Relaxed surfaces of NbHf2B4Hg (R-3m)

Miller indices refer to the conventional cell with roughly a = 3.2 Å, c = 34.4 Å. A slab's termination, or an adsorbate's site, needn't be the most stable one. Unless it was free, the lattice is the bulk crystal's, which may come from another functional.

A (0001) slab (4 B, 2 Hf, 1 Hg and 1 Nb atoms), relaxed in r2SCAN with the first 3 atoms held:
8
Lattice="3.1648 0 0 -1.5824 2.7408 0 0 0 24.0211" pbc="T T F"
B 0 0 11.578
B 0 1.827 11.571
Nb 1.582 0.914 13.231
Hg 0 0 7.496
Hf 1.582 0.914 9.944
B 0 0 14.885
B 0 1.827 14.888
Hf 1.582 0.914 16.52
